Relaxed surfaces of MgNaSe2Cs3I2 (I-4m2)

Miller indices refer to the conventional cell with roughly a = 4.6 Å, c = 31.8 Å. A slab's termination, or an adsorbate's site, needn't be the most stable one. Unless it was free, the lattice is the bulk crystal's, which may come from another functional.

A (107) slab (12 Cs, 8 I, 4 Mg, 4 Na and 8 Se atoms), relaxed in r2SCAN+rVV10 with the first 18 atoms held:
36
Lattice="4.5284 0 0 -2.2642 22.7819 0 0 0 27.7651" pbc="T T F"
Mg 2.264 19.631 11.443
Se 2.264 17.001 12.047
I 2.264 10.66 12.21
Cs 0 13.865 12.162
I 2.264 4.246 12.302
Cs 0 7.453 12.256
Cs 0 1.041 12.35
Se 0 20.687 12.465
Na 0 18.056 13.069
Mg 2.264 16.481 14.696
Se 2.264 13.85 15.3
Cs 0 10.715 15.415
Cs 0 4.303 15.509
I 2.264 7.51 15.463
I 2.264 1.095 15.555
Cs 2.264 20.672 15.603
Se 0 17.537 15.718
Na 0 14.906 16.322
Mg 2.264 22.585 8.209
Se 2.264 1.011 8.511
Se 2.264 20.087 8.843
I 2.264 13.783 8.89
I 2.264 7.359 8.995
Cs 0 16.899 9.042
Cs 0 4.275 9.116
Cs 0 10.615 9.097
Na 0 21.245 9.796
Mg 2.264 13.262 18.021
Se 2.264 10.719 18.44
Cs 0 7.723 18.523
Cs 0 1.153 18.743
I 2.264 4.36 18.687
Cs 2.264 17.413 18.822
I 0 20.733 18.796
Se 0 14.331 18.993
Na 0 11.624 19.784

A (001) slab (6 Cs, 4 I, 2 Mg, 2 Na and 4 Se atoms), relaxed in r2SCAN+rVV10:
18
Lattice="6.4041 0 0 0 6.4041 0 0 0 32.745" pbc="T T F"
Cs 1.601 1.601 8.653
I 4.803 1.601 10.448
I 1.601 4.803 10.45
Cs 4.803 4.803 12.605
Cs 1.601 1.601 12.837
Se 4.803 1.601 14.895
Se 1.601 4.803 14.909
Na 3.209 0 16.372
Mg 6.395 0 16.372
Mg 3.211 3.202 16.372
Na 6.398 3.202 16.372
Se 1.601 1.601 17.836
Se 4.803 4.803 17.85
Cs 1.601 4.803 19.908
Cs 4.803 1.601 20.14
I 1.601 1.601 22.295
I 4.803 4.803 22.297
Cs 1.601 4.803 24.092

A (1 1 14) slab (18 Cs, 12 I, 6 Mg, 6 Na and 12 Se atoms), relaxed in r2SCAN+rVV10:
54
Lattice="6.4041 0 0 0 27.7527 0 0 0 26.3063" pbc="T T F"
Na 6.23 22.301 8.071
Se 1.384 19.907 8.156
I 1.665 4.263 8.39
Cs 1.631 8.258 8.432
I 1.608 12.153 8.389
Cs 1.553 15.993 8.424
Cs 1.712 0.173 8.647
Se 1.831 24.171 8.788
Mg 2.75 21.918 8.946
Se 4.808 17.044 10.059
Na 3.196 19.18 10.067
Cs 4.862 5.215 10.198
I 4.827 9.234 10.184
Mg 6.351 19.347 10.215
I 4.898 1.307 10.322
Cs 4.804 13.104 10.281
Se 4.785 21.466 10.442
Cs 4.915 25.191 10.614
Se 1.595 14.557 11.979
Cs 1.682 2.856 12.131
I 1.63 6.802 12.051
Cs 1.603 10.709 12.151
Na 0.013 16.746 12.214
Mg 3.216 16.695 12.19
Se 1.639 18.901 12.329
I 1.687 26.715 12.391
Cs 1.6 22.803 12.455
I 4.889 4.127 13.916
Cs 4.802 8.039 13.851
Se 4.842 11.941 13.978
Mg 0.014 14.146 14.116
Na 3.215 14.096 14.092
Cs 4.884 0.233 14.175
Cs 4.805 20.132 14.155
Se 4.797 16.285 14.327
I 4.832 24.039 14.255
Cs 1.713 5.65 15.692
Se 1.583 9.376 15.864
I 1.696 1.782 15.984
Cs 1.602 17.737 16.026
Mg 3.149 11.495 16.091
I 1.625 21.607 16.123
Cs 1.66 25.626 16.109
Na 6.398 11.662 16.239
Se 1.606 13.798 16.247
Mg 5.952 8.924 17.36
Se 5.033 6.67 17.518
Cs 4.914 2.916 17.659
Cs 4.755 14.849 17.882
I 4.81 18.688 17.917
Cs 4.833 22.584 17.875
I 4.867 26.578 17.916
Na 3.027 8.54 18.235
Se 4.586 10.935 18.15

A (105) slab (18 Cs, 12 I, 6 Mg, 6 Na and 12 Se atoms), relaxed in r2SCAN+rVV10 with the first 20 atoms held:
54
Lattice="9.0567 0 0 -2.2642 19.8992 0 0 0 27.5523" pbc="T T F"
I 2.264 0.869 11.914
I 6.793 0.869 11.914
Cs 2.264 17.612 12.484
Cs 6.793 17.612 12.484
I 0 14.455 13.053
I 4.528 14.455 13.053
Mg 2.264 7.018 13.415
Mg 6.793 7.018 13.415
Cs 2.264 11.301 13.625
Cs 6.793 11.301 13.625
Se 0 8.226 14.251
Se 4.528 8.226 14.251
Se 2.264 4.521 14.441
Se 6.793 4.521 14.441
Cs 0 1.447 15.067
Cs 4.528 1.447 15.067
Na 0 5.73 15.277
Na 4.528 5.73 15.277
I 0 18.192 15.638
I 4.528 18.192 15.638
I 2.265 2.967 8.215
Cs 0.069 0.032 8.92
Cs 4.46 0.032 8.92
I 0.001 16.874 9.294
I 4.529 16.901 9.293
Mg 2.265 9.439 9.71
Mg 6.794 9.429 9.702
Se -0.003 10.685 9.805
Se 4.533 10.685 9.807
Cs 2.267 13.839 9.934
Cs 6.79 13.838 9.934
Se 2.264 7.128 10.785
Se 6.794 7.104 10.771
Cs 0.092 4.13 11.349
Cs 4.436 4.131 11.35
Na -0.003 8.417 11.537
Na 4.532 8.415 11.537
Cs 2.369 14.899 16.424
Cs 6.687 14.899 16.425
I 4.528 11.745 16.677
I 0 11.835 16.716
Mg 2.265 4.451 17.223
Mg 6.792 4.46 17.21
Cs 2.258 8.627 17.351
Cs 6.799 8.628 17.35
Se 0.001 5.666 18.003
Se 4.527 5.668 18.003
Se 2.264 2.032 18.08
Se 6.792 2.044 18.071
Cs 2.332 19.161 18.544
Cs 6.724 19.16 18.544
Na -0.001 3.17 19.264
Na 4.529 3.171 19.264
I 4.527 16.179 19.388

A (116) slab (12 Cs, 8 I, 4 Mg, 4 Na and 8 Se atoms), relaxed in r2SCAN+rVV10 with the first 16 atoms held:
36
Lattice="6.4041 0 0 0 18.9761 0 0 0 29.2616" pbc="T T F"
Se 4.803 17.812 12.613
Cs 1.601 11.783 12.787
Cs 4.803 6.246 13.25
Mg 0 15.734 13.25
Na 3.202 15.734 13.25
Cs 1.601 0.709 13.713
Se 4.803 13.656 13.887
I 1.601 8.205 14.4
I 4.803 2.666 14.861
Se 1.601 16.191 15.375
Cs 4.803 10.162 15.549
Cs 1.601 4.625 16.012
Na 0 14.113 16.012
Mg 3.202 14.113 16.012
Cs 4.803 18.064 16.474
Se 1.601 12.035 16.648
Cs 1.689 3.637 8.435
I 4.869 5.581 9.131
Se 1.892 0.518 9.889
Na 6.286 17.507 10.116
Cs 1.613 7.805 10.495
Mg 2.854 17.514 10.955
Cs 4.904 2.213 11.142
Se 1.453 15.422 11.134
I 4.813 9.692 11.563
I 1.637 4.34 12.147
I 4.839 6.532 17.114
I 1.611 1.18 17.698
Cs 1.701 8.658 18.119
Se 4.655 14.425 18.128
Mg 6.056 12.334 18.307
Cs 4.815 3.066 18.766
Na 3.084 12.34 19.145
Se 5.094 10.354 19.372
I 1.667 5.291 20.13
Cs 4.891 7.234 20.826

A (118) slab (15 Cs, 10 I, 5 Mg, 5 Na and 10 Se atoms), relaxed in r2SCAN+rVV10 with the first 19 atoms held:
45
Lattice="6.4041 0 0 3.202 20.7813 0 0 0 30.665" pbc="T T F"
Se 8.005 14.69 12.604
Cs 4.803 20.689 13.233
Cs 4.803 5.457 13.51
Cs 8.005 11.006 13.787
Se 4.803 17.005 14.416
I 4.803 1.694 14.632
Na 3.202 14.861 14.771
Mg 6.404 14.861 14.771
I 1.601 7.246 14.91
Se 4.803 12.717 15.126
Cs 8.005 18.715 15.755
Cs 1.601 3.483 16.032
Cs 4.803 9.033 16.309
Se 8.005 15.031 16.937
I 4.803 20.502 17.153
Mg 3.202 12.887 17.292
Na 6.404 12.887 17.292
I 4.803 5.272 17.432
Se 8.005 10.743 17.648
Cs 1.689 3.503 8.355
Na 3.1 18.998 9.236
Se 1.907 0.197 9.297
I 4.866 5.392 9.311
Se 4.649 16.774 10.073
Mg 6.052 18.888 10.13
Cs 4.89 1.743 10.882
Cs 1.617 7.323 10.998
Cs 4.787 13.284 11.367
Se 8.05 18.978 11.711
I 4.813 9.377 12.002
I 1.638 3.709 12.097
Na 6.399 16.79 12.21
Mg 3.18 16.865 12.214
Cs 4.807 16.643 18.569
Cs 4.815 1.483 18.664
Cs 1.696 7.147 18.773
Mg 6.039 10.775 19.334
Se 4.65 12.89 19.402
I 8.008 18.577 19.674
I 1.632 3.515 19.873
Se 5.068 8.676 20.083
Na 3.081 10.679 20.198
Cs 4.863 5.071 21.331
Cs 4.823 20.645 21.326
I 4.826 1.534 22.45
